Relaxed structures: Pm-3m Pd3Sn(100) on Pmna PdP2O6(210)

4 cells of Pd3Sn(100) on 1 of PdP2O6(210), with [010] along [001]; the film is strained by +3.9% and −3.7% in the plane and +0.4% along its normal. The learned potential PET-MAD placed the film on the substrate, for up to three pairs of terminations. DFT then relaxed up to 6 Å on each side of the interface, with the rest of the substrate held and the rest of the film rigid, and the same atoms of each slab alone.

The interface (60 O, 20 P, 46 Pd and 12 Sn atoms), relaxed in r2SCAN+rVV10:
138
Lattice="4.148 0 0 0 15.3867 0 0 0 43.2" pbc="T T F"
O 3.645 0.174 6.992
O 2.579 7.865 6.995
P 0.17 0.472 8.246
O 1.21 1.699 8.167
O 0.873 9.397 8.172
P 1.909 8.164 8.251
O 2.873 3.456 8.765
Pd 1.98 5.273 8.842
O 3.355 11.147 8.781
Pd 0.106 12.961 8.85
O 1.133 7.055 8.975
O 0.948 14.748 8.966
P 2.225 2.192 9.281
P 4.006 9.881 9.289
O 3.31 1.06 9.389
O 2.922 8.748 9.391
O 1.461 2.266 10.58
O 2.866 5.66 10.623
O 0.624 9.95 10.588
O 3.357 13.361 10.621
P 2.071 5.676 11.899
O 1.04 6.885 11.892
P 0.002 13.37 11.898
O 1.033 14.577 11.893
O 1.304 4.465 12.327
O 0.77 12.159 12.32
Pd 2.12 2.647 12.422
Pd 4.107 10.338 12.424
O 2.841 0.791 12.604
O 3.381 8.484 12.604
O 3.111 6.07 13.041
P 0 7.276 13.035
O 3.111 13.763 13.041
P 2.074 14.969 13.035
O 2.841 3.107 14.25
O 3.381 10.8 14.25
O 0.767 7.267 14.318
O 1.307 14.96 14.318
P 2.074 3.097 15.532
O 1.037 4.303 15.527
P 0 10.791 15.532
O 1.037 11.997 15.527
O 1.307 1.889 15.963
O 0.767 9.583 15.963
Pd 2.074 0.05 16.1
Pd 0 7.743 16.1
O 3.381 5.903 16.237
O 2.841 13.596 16.237
O 3.111 3.489 16.673
P 0 4.695 16.668
O 3.111 11.182 16.673
P 2.074 12.389 16.668
O 2.841 0.526 17.882
O 3.381 8.219 17.882
O 0.767 4.686 17.95
O 1.307 12.379 17.95
P 2.074 0.516 19.165
O 1.037 1.723 19.159
P 0 8.21 19.165
O 1.037 9.416 19.159
O 0.752 6.989 19.607
O 1.323 14.681 19.607
Pd 0.008 5.125 19.712
Pd 2.069 12.818 19.711
O 3.356 3.31 19.776
O 2.866 11.002 19.774
O 3.113 0.908 20.32
P 4.141 2.142 20.314
O 3.11 8.601 20.321
P 2.082 9.835 20.313
O 0.686 2.244 21.622
O 3.472 5.456 21.555
O 1.39 9.938 21.623
O 2.761 13.151 21.551
O 1.115 6.891 22.617
O 0.973 14.587 22.617
P 0.107 5.644 22.801
P 1.98 13.338 22.799
O 0.892 4.578 23.506
O 1.195 12.273 23.504
O 3.406 0.892 23.569
O 2.829 8.586 23.566
Pd 0.137 2.703 23.733
Pd 1.95 10.397 23.732
P 2.098 7.31 23.793
P 4.138 15.003 23.794
O 3.185 6.158 23.871
O 3.051 13.85 23.868
O 1.312 7.183 25.078
O 0.778 14.874 25.077
Pd 3.109 3.271 26.153
Pd 3.141 10.965 26.15
Pd 1.045 1.456 26.254
Pd 1.048 5.154 26.323
Pd 1.058 9.15 26.255
Pd 1.055 12.848 26.323
Pd 3.165 7.163 26.544
Pd 3.086 14.856 26.546
Sn 3.144 1.458 28.209
Pd 1.082 3.285 28.212
Sn 3.141 5.147 28.198
Sn 3.11 9.152 28.208
Pd 1.024 10.978 28.212
Sn 3.111 12.839 28.198
Pd 1.05 7.173 28.319
Pd 1.055 14.866 28.32
Pd 1.044 1.395 30.242
Pd 3.125 3.305 30.237
Pd 1.056 5.212 30.22
Pd 3.134 7.144 30.221
Pd 1.062 9.088 30.242
Pd 3.129 10.998 30.237
Pd 1.05 12.905 30.22
Pd 3.12 14.837 30.221
Sn 3.128 1.379 32.193
Pd 1.053 3.303 32.23
Sn 3.128 5.226 32.193
Pd 1.053 7.15 32.23
Sn 3.128 9.073 32.193
Pd 1.053 10.996 32.23
Sn 3.128 12.919 32.193
Pd 1.053 14.843 32.23
Pd 1.058 1.381 34.235
Pd 3.129 3.304 34.216
Pd 1.058 5.228 34.235
Pd 3.129 7.15 34.216
Pd 1.058 9.074 34.235
Pd 3.129 10.997 34.216
Pd 1.058 12.921 34.235
Pd 3.129 14.844 34.216
Sn 3.13 1.381 36.161
Pd 1.058 3.304 36.199
Sn 3.13 5.228 36.161
Pd 1.058 7.151 36.199
Sn 3.13 9.075 36.161
Pd 1.058 10.998 36.199
Sn 3.13 12.921 36.161
Pd 1.058 14.844 36.199

The strained slab of Pm-3m Pd3Sn(100) alone (36 Pd and 12 Sn atoms), relaxed in r2SCAN+rVV10:
48
Lattice="4.148 0 0 0 15.3867 0 0 0 23.04" pbc="T T F"
Pd 1.06 1.371 6.581
Pd 3.133 3.294 6.614
Pd 1.058 5.221 6.585
Pd 3.129 7.144 6.615
Pd 1.054 9.069 6.582
Pd 3.128 10.989 6.612
Pd 1.055 12.915 6.582
Pd 3.128 14.838 6.612
Sn 3.129 12.915 8.449
Sn 3.132 1.373 8.452
Pd 1.056 3.294 8.527
Sn 3.131 5.221 8.451
Pd 1.053 7.147 8.528
Sn 3.128 9.07 8.452
Pd 1.054 10.992 8.527
Pd 1.054 14.838 8.527
Pd 1.054 1.373 10.5
Pd 3.13 3.298 10.487
Pd 1.057 5.22 10.497
Pd 3.129 7.145 10.489
Pd 1.056 9.068 10.498
Pd 3.13 10.992 10.488
Pd 1.053 12.914 10.498
Pd 3.127 14.837 10.488
Sn 3.13 1.374 12.453
Pd 1.054 3.298 12.491
Sn 3.13 5.221 12.453
Pd 1.054 7.145 12.491
Sn 3.13 9.067 12.453
Pd 1.054 10.991 12.491
Sn 3.13 12.914 12.453
Pd 1.054 14.838 12.491
Pd 1.059 1.376 14.495
Pd 3.131 3.298 14.477
Pd 1.059 5.222 14.495
Pd 3.131 7.145 14.477
Pd 1.059 9.069 14.495
Pd 3.131 10.992 14.477
Pd 1.059 12.916 14.495
Pd 3.131 14.838 14.477
Sn 3.131 1.376 16.422
Sn 3.131 5.223 16.422
Sn 3.131 9.07 16.422
Sn 3.131 12.916 16.422
Pd 1.06 3.299 16.459
Pd 1.06 7.146 16.459
Pd 1.06 10.993 16.459
Pd 1.06 14.839 16.459

The interface (60 O, 20 P, 46 Pd and 12 Sn atoms), relaxed in r2SCAN+rVV10:
138
Lattice="4.148 0 0 0 15.3867 0 0 0 43.2" pbc="T T F"
O 3.645 0.174 6.866
O 2.579 7.865 6.869
O 1.21 1.699 8.041
O 0.873 9.397 8.046
P 0.17 0.472 8.12
P 1.909 8.164 8.125
O 2.873 3.456 8.639
Pd 1.98 5.273 8.717
O 3.355 11.147 8.655
Pd 0.106 12.961 8.724
O 1.133 7.055 8.849
O 0.948 14.748 8.84
P 2.225 2.192 9.155
P 4.006 9.881 9.163
O 3.31 1.06 9.263
O 2.922 8.748 9.265
O 1.461 2.266 10.454
O 2.866 5.66 10.498
O 0.624 9.95 10.462
O 3.357 13.361 10.495
P 2.071 5.676 11.773
O 1.04 6.885 11.767
P 0.002 13.37 11.772
O 1.033 14.577 11.767
O 1.304 4.465 12.201
O 0.77 12.159 12.194
Pd 2.12 2.647 12.296
Pd 4.107 10.338 12.298
O 2.841 0.791 12.478
O 3.381 8.484 12.478
O 3.111 6.07 12.915
P 0 7.276 12.909
O 3.111 13.763 12.915
P 2.074 14.969 12.909
O 2.841 3.107 14.124
O 3.381 10.8 14.124
O 0.767 7.267 14.192
O 1.307 14.96 14.192
P 2.074 3.097 15.406
O 1.037 4.303 15.401
P 0 10.791 15.406
O 1.037 11.997 15.401
O 1.307 1.889 15.837
O 0.767 9.583 15.837
Pd 2.074 0.05 15.974
Pd 0 7.743 15.974
O 3.381 5.903 16.111
O 2.841 13.596 16.111
O 3.111 3.489 16.547
P 0 4.695 16.542
O 3.111 11.182 16.547
P 2.074 12.389 16.542
O 2.841 0.526 17.756
O 0.767 4.686 17.824
O 3.381 8.219 17.756
O 1.307 12.379 17.824
P 2.074 0.516 19.039
O 1.037 1.723 19.033
P 0 8.21 19.039
O 1.037 9.416 19.033
O 0.766 6.996 19.484
O 1.309 14.689 19.484
Pd 0.079 5.113 19.618
Pd 1.996 12.806 19.618
O 3.388 3.316 19.692
O 2.835 11.009 19.691
O 3.113 0.904 20.193
P 0.009 2.126 20.207
O 3.109 8.597 20.193
P 2.066 9.82 20.207
O 0.706 2.197 21.512
O 3.741 5.389 21.537
O 1.369 9.89 21.512
O 2.485 13.083 21.536
O 1.428 6.822 22.523
O 0.651 14.517 22.523
P 0.397 5.604 22.762
P 1.681 13.298 22.762
O 3.13 0.943 23.307
O 3.097 8.637 23.306
O 1.102 4.521 23.525
O 0.976 12.215 23.524
Pd 0.06 2.687 23.639
P 2.415 7.362 23.641
Pd 2.018 10.381 23.639
P 3.812 15.056 23.641
O 3.51 6.223 23.812
O 2.717 13.916 23.812
O 1.706 7.277 24.977
O 0.373 14.969 24.977
Sn 3.297 2.884 26.118
Sn 2.932 10.578 26.116
Pd 1.303 1.172 26.379
Pd 1.171 4.658 26.372
Pd 0.778 8.866 26.379
Pd 0.91 12.351 26.372
Sn 3.175 6.694 26.659
Sn 3.054 14.387 26.66
Pd 3.149 1.032 28.38
Pd 1.07 2.868 28.444
Pd 3.158 4.689 28.365
Pd 1.1 6.72 28.368
Pd 3.08 8.725 28.38
Pd 1.01 10.561 28.445
Pd 3.071 12.382 28.365
Pd 0.981 14.413 28.368
Pd 1.052 0.923 30.369
Sn 3.136 2.869 30.434
Pd 1.053 4.814 30.368
Sn 3.119 6.718 30.393
Pd 1.029 8.617 30.369
Sn 3.092 10.562 30.434
Pd 1.029 12.508 30.368
Sn 3.109 14.411 30.393
Pd 3.115 0.946 32.378
Pd 1.039 2.869 32.378
Pd 3.115 4.793 32.378
Pd 1.039 6.716 32.378
Pd 3.115 8.64 32.378
Pd 1.039 10.562 32.378
Pd 3.115 12.486 32.378
Pd 1.039 14.409 32.378
Pd 1.042 0.946 34.344
Pd 1.042 4.793 34.344
Pd 1.042 8.64 34.344
Pd 1.042 12.487 34.344
Sn 3.114 2.87 34.413
Sn 3.114 6.716 34.413
Sn 3.114 10.563 34.413
Sn 3.114 14.41 34.413
Pd 3.116 0.945 36.253
Pd 1.041 2.87 36.287
Pd 3.116 4.791 36.253
Pd 1.041 6.717 36.287
Pd 3.116 8.638 36.253
Pd 1.041 10.563 36.287
Pd 3.116 12.485 36.253
Pd 1.041 14.41 36.287

The strained slab of Pm-3m Pd3Sn(100) alone (36 Pd and 12 Sn atoms), relaxed in r2SCAN+rVV10:
48
Lattice="4.148 0 0 0 15.3867 0 0 0 23.04" pbc="T T F"
Pd 1.04 0.954 6.565
Pd 1.039 4.798 6.565
Pd 1.04 8.647 6.564
Pd 1.04 12.493 6.564
Sn 3.114 2.876 6.664
Sn 3.114 6.723 6.664
Sn 3.114 10.57 6.664
Sn 3.114 14.417 6.664
Pd 1.04 2.876 8.546
Pd 1.04 6.723 8.544
Pd 1.04 10.57 8.545
Pd 1.04 14.417 8.544
Pd 3.114 0.953 8.581
Pd 3.114 4.8 8.581
Pd 3.114 8.646 8.581
Pd 3.114 12.493 8.581
Pd 1.04 0.952 10.516
Pd 1.04 4.8 10.516
Pd 1.04 8.646 10.516
Pd 1.04 12.493 10.516
Sn 3.114 2.876 10.64
Sn 3.114 6.723 10.64
Sn 3.114 10.57 10.64
Sn 3.114 14.416 10.64
Pd 3.115 0.953 12.554
Pd 1.039 2.876 12.554
Pd 3.115 4.8 12.554
Pd 1.039 6.723 12.554
Pd 3.115 8.647 12.554
Pd 1.039 10.569 12.554
Pd 3.115 12.493 12.554
Pd 1.039 14.416 12.554
Pd 1.042 0.953 14.52
Pd 1.042 4.8 14.52
Pd 1.042 8.647 14.52
Pd 1.042 12.494 14.52
Sn 3.114 2.877 14.588
Sn 3.114 6.723 14.588
Sn 3.114 10.57 14.588
Sn 3.114 14.417 14.588
Pd 3.116 0.952 16.428
Pd 3.116 4.798 16.428
Pd 3.116 8.645 16.428
Pd 3.116 12.492 16.428
Pd 1.041 2.877 16.462
Pd 1.041 6.724 16.462
Pd 1.041 10.57 16.462
Pd 1.041 14.417 16.462
